Relaxed structures from a DFT study of interstitial H near the interface of amorphous HfO2 on amorphous InGaZn4O7

They can include metastable forms and reference structures, such as a clean host or a free molecule. Learned potentials proposed many of the starting structures, and made any amorphous part.

A periodic cell (Ga11HHf40In11O157Zn44, charge -1), relaxed in r2SCAN:
264
Lattice="11 0 0 0 11 0 0 0 26.5684" pbc="T T T"
O 4.316 8.665 0.214
O 1.669 0.166 0.426
O 10.972 7.039 0.51
O 2.988 6.448 0.731
In 1.485 2.251 0.917
O 6.767 8.985 0.912
O 9.749 9.411 0.924
Zn 7.314 7.115 1.1
O 6.222 5.503 1.289
Zn 5.778 1.806 1.404
O 1.337 4.299 1.498
Zn 0.34 10.349 1.536
In 8.037 10.527 1.529
O 5.07 10.997 1.471
Zn 2.917 8.244 1.641
Zn 4.478 5.891 2.003
O 10.815 1.447 2.074
Zn 3.212 10.929 2.148
Zn 10.181 7.774 2.162
O 7.745 1.442 2.295
Zn 5.535 9.198 2.518
O 1.816 9.504 2.475
O 2.633 1.756 2.627
O 5.337 3.273 2.561
O 8.914 4.071 2.695
Zn 6.941 4.301 2.676
Ga 9.282 2.296 2.786
O 8.423 7.19 2.773
O 4.423 7.687 2.935
Zn 1.472 5.094 3.231
O 7.121 9.96 3.546
O 0.14 6.473 3.628
O 3.447 5.376 3.662
Zn 0.953 1.806 3.763
In 3.72 3.157 3.792
O 10.263 9.127 3.924
O 4.13 10.437 3.986
In 9.036 5.661 4.13
Zn 5.867 0.227 4.379
Zn 8.23 8.631 4.391
O 9.939 1.827 4.542
O 1.691 3.491 4.484
O 7.074 4.836 4.615
Ga 3.748 7.011 4.594
Ga 0.47 7.934 4.731
Zn 10.156 10.889 4.73
O 2.291 8.205 4.846
O 5.044 2.009 5.041
O 1.313 0.247 5.112
Ga 2.796 9.981 5.099
Zn 6.364 3.324 5.486
O 8.267 7.166 5.651
O 5.062 7.312 5.826
O 10.024 4.918 5.865
Zn 1.012 4.624 5.964
Zn 9.556 3.025 6.118
Zn 6.555 6.093 6.118
O 8.94 10.384 6.14
O 2.298 5.954 6.437
O 6.083 10.827 6.372
O 0.065 7.891 6.537
Ga 1.205 1.319 6.645
Zn 4.681 1.197 6.772
O 7.774 2.407 6.755
Zn 5.391 8.984 6.751
O 5.358 4.452 6.89
O 3.444 9.677 6.855
Ga 7.733 0.491 6.954
O 0.422 2.936 6.958
In 9.468 6.557 7.307
O 2.861 1.215 7.441
Zn 10.238 9.527 7.359
Zn 3.728 5.242 7.51
Zn 1.906 7.519 7.587
O 0.162 0.243 7.726
O 7.631 5.512 7.964
In 6.6 3.619 8.417
O 6.381 8.343 8.359
Ga 2.689 10.448 8.439
O 5.268 1.972 8.496
Zn 0.66 3.874 8.726
O 10.7 5.563 8.718
O 7.745 0.26 8.766
O 9.44 8.366 8.757
O 1.512 9.033 8.788
O 2.61 4.12 8.934
O 3.529 6.879 8.867
Zn 3.345 2.337 9.186
Ga 0.255 0.918 9.443
Zn 4.644 8.356 9.446
Zn 5.768 0.517 9.633
In 6.726 6.454 9.592
O 4.212 10.243 9.598
O 2.051 0.732 9.836
O 10.671 2.584 9.806
In 7.743 9.328 9.796
O 5.358 4.876 10.024
In -0.001 8.942 10.298
Zn 8.284 1.351 10.423
O 7.38 3.112 10.402
Ga 10.281 5.926 10.445
O 10.132 10.862 10.391
In 3.304 5.502 10.457
O 8.43 6.128 10.858
O 6.054 7.985 10.86
O 4.081 2.095 11.028
O 0.56 7.097 11.057
O 6.928 10.971 11.102
Zn 5.583 3.344 11.356
O 8.957 8.853 11.494
In 3.324 10.981 11.515
Zn 8.412 4.28 11.618
O 10.411 4.558 11.702
Zn 10.756 2.635 11.761
O 1.583 9.772 11.9
O 2.27 4.601 12.069
O 3.719 6.875 12.117
Zn 2.078 7.944 12.177
Zn 9.403 10.62 12.233
O 9.079 1.6 12.287
Zn 2.737 2.674 12.363
Zn 8.291 7.388 12.536
Ga 5.168 7.955 12.571
O 4.707 9.742 12.569
O 1.015 1.82 12.936
Zn 6.365 10.792 12.94
Zn 0.554 5.464 13.05
O 5.133 4.024 13.144
O 3.702 0.942 13.439
O 6.545 7.036 13.416
O 8.163 4.117 13.535
Zn 3.476 5.141 13.593
Zn 1.035 10.868 13.666
O 6.526 1.634 13.758
O 1.38 7.127 13.775
Ga 8.259 2.287 13.851
O 9.547 6.673 13.862
O 10.202 9.979 13.864
Zn 6.467 5.097 13.964
Zn 10.739 8.133 14.328
O 7.155 9.597 14.266
O 2.936 3.215 14.356
O 10.912 4.277 14.602
Zn 4.064 10.275 14.588
Hf 4.786 2.257 14.654
O 4.511 8.23 14.712
Hf 1.121 2.704 14.947
O 2.169 9.73 14.852
O 9.315 1.543 15.163
Hf 9.267 5.27 15.322
O 3.096 5.772 15.407
Hf 2.574 7.73 15.422
Hf 8.734 10.333 15.357
Hf 6.496 7.864 15.528
O 0.976 0.87 15.563
O 7.25 5.911 15.594
O 4.739 0.711 15.996
O 5.074 3.788 16.006
O 8.458 8.362 16.103
O 8.174 3.766 16.184
O 0.644 7.953 16.152
O 7.508 0.485 16.493
O 10.246 10.011 16.6
O 1.811 3.342 16.764
Hf 1.307 10.308 16.849
O 5.356 6.608 16.996
O 5.862 9.133 17.003
Hf 3.362 4.662 17.102
O 9.808 6.049 17.089
Hf 8.704 2.082 17.195
O 2.902 8.828 17.168
Hf 6.579 4.738 17.343
Hf 10.105 8.053 17.468
Hf 5.824 0.103 17.642
O 1.935 0.743 18.047
O 10.215 3.542 18.024
O 10.148 1.056 18.245
Hf 4.449 7.957 18.189
O 7.209 2.893 18.285
O 2.945 6.282 18.261
Hf 0.885 2.348 18.469
O 4.864 4.306 18.469
O 0.333 9.437 18.623
O 7.658 5.836 18.677
O 8.735 8.707 18.894
O 7.477 0.342 18.95
O 4.72 9.918 18.961
Hf 9.533 5.15 19.139
O 5.066 1.538 19.179
O 2.293 3.865 19.162
O 0.248 6.899 19.257
Hf 9.337 10.649 19.534
O 5.617 7.459 19.831
Hf 1.814 5.734 20.048
Hf 4.15 3.29 20.069
Hf 7.171 2.042 20.268
O 8.604 3.697 20.322
Hf 7.638 7.76 20.295
Hf 1.05 8.839 20.363
Hf 4.329 0.027 20.535
O 0.619 2.074 20.461
O 2.749 7.644 20.547
O 2.373 10.369 20.517
O 10.931 4.733 20.678
O 8.949 1.187 20.777
O 8.934 6.439 20.892
O 10.83 10.412 21.004
O 3.299 1.728 21.137
O 5.867 3.465 21.08
O 3.563 5.089 21.12
O 8.314 9.568 21.259
O 6.154 0.551 21.377
Hf 9.982 2.798 21.506
Hf 4.658 7.457 21.663
Hf 1.541 0.762 21.799
O 4.671 9.508 21.901
O 10.874 8.038 21.997
O 6.675 8.034 22.157
O 1.384 6.044 22.262
Hf 10.204 5.959 22.42
O 7.854 2.597 22.629
O 5.663 5.934 22.66
Hf 6.587 10.113 22.704
O 10.811 1.291 22.843
Hf 9.896 9.893 22.84
Hf 6.538 4.121 22.936
O 1.474 9.794 22.907
O 1.815 3.425 22.985
O 10.274 4.018 23.124
Hf 3.032 4.863 23.119
O 3.484 7.269 23.346
O 8.225 5.545 23.403
Hf 1.468 7.823 23.439
O 8.296 10.948 23.52
O 4.616 3.558 23.608
O 2.38 1.037 23.68
O 8.784 8.331 23.788
O 5.775 0.721 24.126
Hf 7.064 7.13 24.103
Hf 0.522 2.621 24.385
O 10.917 6.785 24.374
O 6.015 8.945 24.493
Hf 7.757 1.56 24.623
Hf 4.06 1.903 24.749
O 10.755 9.676 24.736
O 7.137 3.628 24.932
Zn 9.095 4.225 24.857
O 2.476 5.646 24.944
Hf 1.792 10.585 25.043
O 9.526 2.201 25.087
H 0.444 0.929 25.224
O 2.123 8.505 25.242
O 5.539 6.21 25.28
Hf 3.826 7.227 25.52
O 3.768 10.998 25.516
O 2.249 2.733 25.636
Hf 9.857 8.082 25.622
O 10.925 4.218 25.664
O 8.172 7.011 25.897
Hf 5.547 10.195 26.07
Zn 5.858 4.432 26.216
O 7.275 0.404 26.279
O 5.027 2.639 26.334
Hf 1.132 5.526 26.495

A periodic cell (Ga11HHf40In11O157Zn44, charge -1), relaxed in r2SCAN:
264
Lattice="11 0 0 0 11 0 0 0 26.5684" pbc="T T T"
H 1.104 9.439 0.027
O 4.313 8.573 0.185
O 10.883 7.052 0.551
O 2.872 6.506 0.694
In 1.472 2.437 0.848
O 9.693 9.474 0.898
O 6.709 8.978 0.957
Zn 7.324 7.132 1.104
Zn 0.385 10.556 1.085
O 6.164 5.553 1.306
Zn 5.912 1.783 1.405
O 1.233 4.41 1.457
Zn 2.83 8.425 1.544
In 7.995 10.512 1.549
O 5.149 10.98 1.556
Zn 4.415 6.061 1.954
O 10.895 1.503 2.054
Zn 10.147 7.911 2.177
O 1.866 9.91 2.243
Zn 3.381 0.074 2.317
O 7.821 1.44 2.282
O 2.675 1.883 2.483
O 5.452 3.22 2.596
Zn 5.546 9.158 2.588
O 8.925 4.099 2.681
Zn 6.954 4.371 2.677
Ga 9.339 2.328 2.76
O 8.411 7.228 2.785
O 4.278 7.786 2.934
Zn 1.475 5.14 3.188
O 3.455 5.406 3.596
O 0.135 6.494 3.641
O 7.101 9.975 3.591
Zn 1.02 1.809 3.707
In 3.772 3.229 3.736
O 10.25 9.145 3.931
In 9.069 5.693 4.116
O 4.12 10.546 4.125
Zn 5.893 0.276 4.413
O 1.737 3.509 4.442
Zn 8.231 8.669 4.437
O 9.966 1.863 4.523
O 7.109 4.888 4.616
Ga 3.652 7.011 4.63
O 2.227 8.298 4.673
Zn 10.165 10.927 4.698
Ga 0.427 7.945 4.754
O 5.064 2.071 5.043
O 1.309 0.293 5.101
Ga 2.756 10.008 5.148
Zn 6.4 3.371 5.471
O 8.299 7.193 5.671
O 5.068 7.363 5.756
Zn 1.075 4.678 5.908
O 10.075 4.957 5.861
Zn 9.594 3.062 6.093
Zn 6.561 6.145 6.1
O 8.943 10.415 6.125
O 2.413 6.062 6.277
O 6.061 10.857 6.413
Ga 1.216 1.353 6.639
O 0.115 7.928 6.57
O 7.8 2.436 6.745
Zn 5.379 9.002 6.735
Zn 4.701 1.292 6.767
O 0.485 2.993 6.93
O 5.379 4.502 6.881
O 3.319 9.506 6.897
Ga 7.739 0.518 6.954
In 9.495 6.58 7.318
O 2.883 1.154 7.414
Zn 10.241 9.565 7.364
Zn 3.744 5.3 7.489
Zn 2.03 7.679 7.519
O 0.152 0.296 7.717
O 7.653 5.538 7.971
O 6.372 8.363 8.345
In 6.615 3.658 8.412
O 5.263 2.025 8.502
Ga 2.682 10.471 8.465
Zn 0.668 3.894 8.714
O 10.707 5.574 8.725
O 9.429 8.399 8.75
O 7.744 0.291 8.766
O 3.523 6.912 8.838
O 1.488 9.088 8.839
O 2.628 4.158 8.891
Zn 3.347 2.37 9.197
Ga 0.26 0.941 9.446
Zn 4.652 8.38 9.445
Zn 5.767 0.557 9.63
In 6.745 6.48 9.593
O 4.215 10.272 9.596
O 2.063 0.793 9.837
O 10.681 2.611 9.8
In 7.731 9.357 9.793
O 5.363 4.912 10.025
In 10.973 8.957 10.309
Zn 8.286 1.375 10.427
O 7.381 3.138 10.403
In 3.307 5.533 10.445
O 10.131 10.893 10.393
Ga 10.291 5.935 10.451
O 8.441 6.143 10.865
O 6.065 8.013 10.853
O 4.096 2.122 11.035
O 0.55 7.119 11.072
O 6.922 10.999 11.098
Zn 5.587 3.383 11.365
In 3.333 0.007 11.527
O 8.954 8.877 11.491
Zn 8.421 4.293 11.624
O 10.419 4.567 11.705
Zn 10.765 2.645 11.762
O 1.592 9.805 11.91
O 2.292 4.624 12.065
O 3.722 6.914 12.082
Zn 2.079 7.971 12.168
Zn 9.409 10.642 12.239
O 9.081 1.618 12.291
Zn 2.745 2.694 12.365
Zn 8.312 7.399 12.539
Ga 5.175 7.968 12.569
O 4.717 9.757 12.57
O 1.03 1.834 12.929
Zn 6.37 10.809 12.941
Zn 0.561 5.47 13.049
O 5.143 4.043 13.166
O 6.559 7.044 13.404
O 3.718 0.95 13.455
O 8.172 4.123 13.54
Zn 3.471 5.137 13.628
Zn 1.044 10.878 13.667
O 6.527 1.643 13.774
O 1.396 7.128 13.763
Ga 8.26 2.294 13.861
O 9.554 6.664 13.871
O 10.21 9.978 13.859
Zn 6.481 5.109 13.978
O 2.949 3.224 14.349
Zn 10.744 8.13 14.323
O 7.171 9.608 14.26
O 10.919 4.27 14.59
Zn 4.078 10.277 14.592
Hf 4.793 2.265 14.678
O 4.521 8.218 14.697
O 2.184 9.734 14.859
Hf 1.135 2.712 14.957
O 9.3 1.532 15.169
Hf 9.272 5.247 15.326
Hf 2.578 7.725 15.409
Hf 8.745 10.354 15.356
O 0.971 0.868 15.544
O 3.097 5.77 15.457
Hf 6.522 7.867 15.505
O 7.272 5.917 15.598
O 4.753 0.708 16.011
O 5.077 3.777 16.058
O 0.645 7.941 16.137
O 8.469 8.366 16.097
O 8.141 3.753 16.187
O 7.522 0.467 16.538
O 10.252 10.011 16.59
O 1.83 3.35 16.755
Hf 1.31 10.3 16.834
O 5.39 6.587 16.991
O 5.877 9.13 16.975
O 9.809 6.032 17.091
Hf 8.706 2.09 17.229
Hf 3.394 4.657 17.168
O 2.912 8.793 17.168
Hf 6.61 4.742 17.389
Hf 10.097 8.043 17.45
Hf 5.836 0.102 17.657
O 10.213 3.512 17.929
O 1.932 0.747 18.014
Hf 4.497 7.948 18.151
O 10.145 1.045 18.273
O 7.254 2.914 18.362
O 2.994 6.284 18.363
Hf 0.898 2.351 18.472
O 4.921 4.318 18.523
O 0.349 9.394 18.583
O 7.7 5.855 18.745
O 8.746 8.668 18.909
O 7.488 0.36 19.012
O 4.753 9.877 18.954
O 2.401 3.804 19.105
Hf 9.613 5.109 19.146
O 5.036 1.492 19.167
O 0.24 6.846 19.28
Hf 9.331 10.645 19.55
O 5.621 7.421 19.819
Hf 4.189 3.215 20.078
Hf 1.804 5.644 20.082
Hf 7.67 7.66 20.288
Hf 1.04 8.791 20.33
O 0.713 1.92 20.443
Hf 7.243 2.028 20.384
O 8.703 3.655 20.383
O 0.125 4.455 20.383
O 2.378 10.321 20.497
Hf 4.327 10.968 20.532
O 2.637 7.557 20.804
O 9.027 1.171 20.859
O 8.998 6.376 20.978
O 10.85 10.349 20.995
O 5.88 3.437 21.105
O 3.352 1.66 21.215
O 3.494 4.949 21.206
O 8.328 9.507 21.244
O 6.136 0.493 21.398
Hf 10.175 2.82 21.486
Hf 4.693 7.337 21.654
Hf 1.586 0.701 21.85
O 4.623 9.416 21.892
O 10.938 8.014 21.996
O 6.681 8.018 22.178
O 1.236 5.857 22.297
O 5.808 5.871 22.558
O 7.655 2.447 22.681
Hf 10.012 6.13 22.731
Hf 9.835 9.829 22.745
Hf 6.466 10.054 22.739
O 10.81 1.167 22.889
O 1.577 3.192 22.886
O 1.591 9.739 22.918
Hf 6.435 4.032 23.034
O 10.178 4.082 23.059
Hf 2.809 4.63 23.138
O 3.576 7.02 23.308
Hf 1.626 7.698 23.262
O 4.513 3.47 23.63
O 8.164 5.436 23.607
O 8.954 7.997 23.629
O 8.208 10.747 23.593
O 2.315 0.992 23.802
Hf 7.043 7.09 24.108
O 5.64 0.544 24.219
Hf 0.49 2.398 24.499
O 0.081 6.815 24.507
O 5.966 8.861 24.536
Hf 7.691 1.447 24.614
O 10.677 9.715 24.627
Zn 9.076 4.059 24.845
Hf 3.98 1.851 24.879
O 2.46 5.581 24.921
O 9.486 2.066 25.028
O 7.095 3.48 25.01
O 2.319 8.402 25.02
Hf 1.736 10.363 24.978
O 5.581 6.069 25.234
Hf 3.855 7.102 25.488
O 2.342 2.924 25.562
O 10.915 4.11 25.648
Hf 9.904 8.15 25.662
O 3.572 0.005 25.818
O 8.161 7.186 25.901
O 0.766 0.919 26.035
Hf 5.462 10.152 26.118
O 7.197 0.382 26.312
Zn 5.853 4.364 26.29
O 5.006 2.591 26.413
Hf 1.044 5.589 26.401

A periodic cell (Ga11HHf40In11O157Zn44, net moment 1 μB), relaxed in r2SCAN:
264
Lattice="11 0 0 0 11 0 0 0 26.5684" pbc="T T T"
O 4.382 8.621 0.036
O 2.959 6.448 0.619
O 10.916 7.068 0.555
In 1.494 2.533 0.832
O 6.759 8.952 0.914
O 9.729 9.483 0.921
Zn 7.323 7.102 1.142
O 1.929 9.997 1.19
Zn 0.154 10.788 1.199
O 6.175 5.539 1.293
Zn 5.897 1.806 1.438
O 1.29 4.487 1.435
Zn 2.901 8.363 1.416
O 5.215 10.976 1.491
In 7.978 10.494 1.615
O 10.861 1.582 2.028
Zn 4.425 5.986 1.963
Zn 3.357 0.072 2.086
Zn 10.151 7.895 2.206
O 7.791 1.45 2.282
O 2.631 1.847 2.449
O 5.366 3.269 2.541
Zn 5.539 9.138 2.548
O 8.894 4.13 2.663
Zn 6.917 4.359 2.696
Ga 9.285 2.366 2.783
O 8.403 7.255 2.785
O 4.222 7.796 2.82
Zn 1.451 5.185 3.193
O 3.437 5.421 3.582
O 0.105 6.528 3.622
O 7.046 9.96 3.583
Zn 0.981 1.855 3.716
In 3.729 3.22 3.743
O 10.276 9.195 3.893
O 3.995 10.562 3.939
In 9.028 5.717 4.125
Zn 5.783 0.259 4.37
O 1.702 3.544 4.402
O 9.951 1.884 4.512
O 2.192 8.371 4.512
Zn 8.222 8.743 4.525
O 7.076 4.887 4.607
Ga 3.596 7.03 4.605
Zn 10.156 10.953 4.733
Ga 0.411 7.966 4.755
O 5.03 2.066 5.012
O 1.286 0.31 5.066
Ga 2.755 10.038 5.138
Zn 6.379 3.365 5.483
O 5.067 7.404 5.646
O 8.278 7.204 5.669
O 10.059 4.975 5.849
Zn 1.057 4.708 5.897
Zn 9.573 3.081 6.109
Zn 6.522 6.152 6.089
O 8.887 10.358 6.081
O 2.411 6.116 6.213
O 6.01 10.852 6.359
Ga 1.195 1.365 6.624
O 0.111 7.941 6.561
O 7.779 2.418 6.715
Zn 5.373 8.985 6.714
Zn 4.689 1.319 6.762
Ga 7.697 0.5 6.913
O 0.483 3.018 6.906
O 5.355 4.515 6.865
O 3.303 9.493 6.852
In 9.475 6.582 7.322
O 2.862 1.132 7.379
Zn 10.226 9.572 7.363
Zn 3.709 5.3 7.467
Zn 2.002 7.682 7.532
O 0.076 0.336 7.675
O 7.644 5.527 7.952
O 6.359 8.345 8.316
In 6.601 3.655 8.405
Ga 2.683 10.473 8.445
O 5.235 2.028 8.499
O 7.711 0.276 8.729
Zn 0.654 3.898 8.703
O 10.709 5.588 8.724
O 9.421 8.401 8.742
O 3.486 6.914 8.82
O 1.455 9.122 8.807
O 2.617 4.162 8.867
Zn 3.326 2.373 9.198
Ga 0.245 0.944 9.419
Zn 4.647 8.367 9.406
Zn 5.766 0.543 9.6
In 6.746 6.463 9.582
O 4.208 10.261 9.577
O 2.05 0.793 9.811
O 10.685 2.617 9.805
In 7.722 9.351 9.776
O 5.349 4.909 10.026
In 10.96 8.959 10.3
Zn 8.284 1.37 10.404
O 7.377 3.131 10.407
In 3.294 5.526 10.431
O 10.116 10.899 10.374
Ga 10.297 5.93 10.457
O 6.061 8.014 10.827
O 8.442 6.138 10.868
O 4.071 2.116 11.04
O 0.557 7.125 11.068
O 6.922 10.998 11.085
Zn 5.578 3.369 11.348
In 3.34 0.005 11.509
O 8.95 8.884 11.492
Zn 8.425 4.282 11.62
O 10.424 4.568 11.722
Zn 10.78 2.641 11.76
O 1.598 9.815 11.92
O 2.288 4.615 12.073
O 3.723 6.895 12.103
Zn 2.082 7.971 12.151
Zn 9.413 10.645 12.229
O 9.093 1.618 12.284
Zn 2.744 2.689 12.387
Zn 8.304 7.397 12.521
Ga 5.184 7.966 12.522
O 4.714 9.75 12.58
Zn 6.384 10.795 12.925
O 1.021 1.84 12.982
Zn 0.591 5.463 13.046
O 5.152 4.023 13.164
O 6.545 7.056 13.407
O 3.719 0.955 13.461
O 8.19 4.128 13.559
Zn 3.501 5.15 13.594
Zn 1.052 10.888 13.672
O 6.546 1.626 13.78
Ga 8.272 2.291 13.841
O 1.392 7.145 13.761
O 9.543 6.692 13.87
O 10.211 10.004 13.873
Zn 6.486 5.112 13.952
Zn 10.746 8.149 14.291
O 7.149 9.611 14.291
O 2.962 3.233 14.388
O 10.948 4.297 14.634
Zn 4.084 10.282 14.59
Hf 4.811 2.252 14.667
O 4.513 8.243 14.752
O 2.179 9.766 14.887
Hf 1.148 2.719 14.98
O 9.305 1.547 15.172
Hf 9.28 5.275 15.308
O 3.11 5.783 15.431
Hf 2.577 7.739 15.395
Hf 8.737 10.351 15.36
Hf 6.503 7.865 15.512
O 0.968 0.9 15.642
O 7.257 5.914 15.596
O 4.771 0.707 16.023
O 5.113 3.785 16.038
O 0.635 7.973 16.131
O 8.463 8.364 16.102
O 8.2 3.786 16.23
O 7.537 0.478 16.552
O 10.23 10.023 16.628
O 1.863 3.322 16.813
Hf 1.3 10.282 16.853
O 5.373 6.562 17.015
O 5.882 9.102 17.03
Hf 3.404 4.656 17.104
O 9.807 6.031 17.103
Hf 8.742 2.088 17.199
O 2.886 8.761 17.189
Hf 6.602 4.728 17.356
Hf 10.085 8.037 17.429
Hf 5.838 0.072 17.663
O 1.954 0.661 18.123
O 10.268 3.519 18.052
Hf 4.464 7.928 18.177
O 10.154 1.04 18.285
O 7.249 2.859 18.319
O 2.983 6.222 18.345
Hf 0.924 2.289 18.498
O 4.896 4.274 18.498
O 0.339 9.365 18.621
O 7.687 5.841 18.745
O 8.757 8.653 18.913
O 7.48 0.258 19.017
O 4.682 9.886 18.968
O 5.094 1.484 19.21
O 2.316 3.78 19.229
Hf 9.584 5.11 19.16
O 0.286 6.796 19.298
Hf 9.36 10.605 19.534
O 5.61 7.415 19.834
Hf 4.193 3.215 20.066
Hf 1.842 5.642 20.086
Hf 7.654 7.638 20.244
Hf 7.21 1.982 20.295
Hf 1.061 8.738 20.347
O 8.65 3.632 20.364
O 0.624 1.98 20.504
Hf 4.353 10.962 20.576
O 10.94 4.654 20.733
O 2.734 7.532 20.672
O 8.984 1.113 20.829
O 2.405 10.245 20.753
O 8.976 6.378 20.924
O 10.887 10.331 21.007
O 5.904 3.418 21.093
O 3.329 1.66 21.175
O 3.553 4.937 21.229
O 8.387 9.507 21.295
O 6.164 0.518 21.428
Hf 10.01 2.734 21.548
Hf 4.689 7.375 21.678
Hf 1.569 0.748 21.875
O 4.761 9.427 21.884
O 10.983 7.913 21.985
O 6.752 7.953 22.137
O 1.405 5.862 22.334
Hf 10.206 5.88 22.451
O 7.851 2.531 22.661
O 5.729 5.888 22.661
Hf 6.655 10.016 22.67
Hf 9.923 9.86 22.786
O 10.806 1.129 22.946
O 1.69 3.078 22.883
Hf 6.532 4.061 22.95
Hf 2.881 4.537 23.128
O 10.294 3.919 23.203
O 1.244 9.688 23.225
O 8.28 5.485 23.426
O 3.594 7.447 23.401
Hf 1.552 7.658 23.448
O 8.319 10.887 23.535
O 4.622 3.45 23.601
O 2.41 0.847 23.808
O 8.936 8.245 23.776
Hf 7.12 7.075 24.071
O 5.746 0.596 24.227
Hf 0.497 2.438 24.499
O 10.956 6.737 24.473
O 6.171 8.914 24.478
Hf 7.728 1.494 24.627
Hf 4.081 1.854 24.834
O 2.457 5.671 24.783
Zn 9.13 4.125 24.888
O 7.192 3.576 24.959
O 10.519 9.976 24.985
O 9.537 2.033 25.128
O 5.62 6.123 25.244
Hf 1.879 10.408 25.191
O 2.005 8.351 25.329
H 10.063 10.744 25.367
O 2.393 2.92 25.505
Hf 3.914 7.123 25.451
O 10.978 4.106 25.708
Hf 9.818 8.05 25.684
O 3.711 0.038 25.8
O 8.188 7.002 25.922
O 0.815 0.919 26.087
Hf 5.613 10.168 26.052
O 7.361 0.328 26.28
Zn 5.926 4.388 26.268
O 5.125 2.587 26.352
Hf 1.099 5.653 26.372
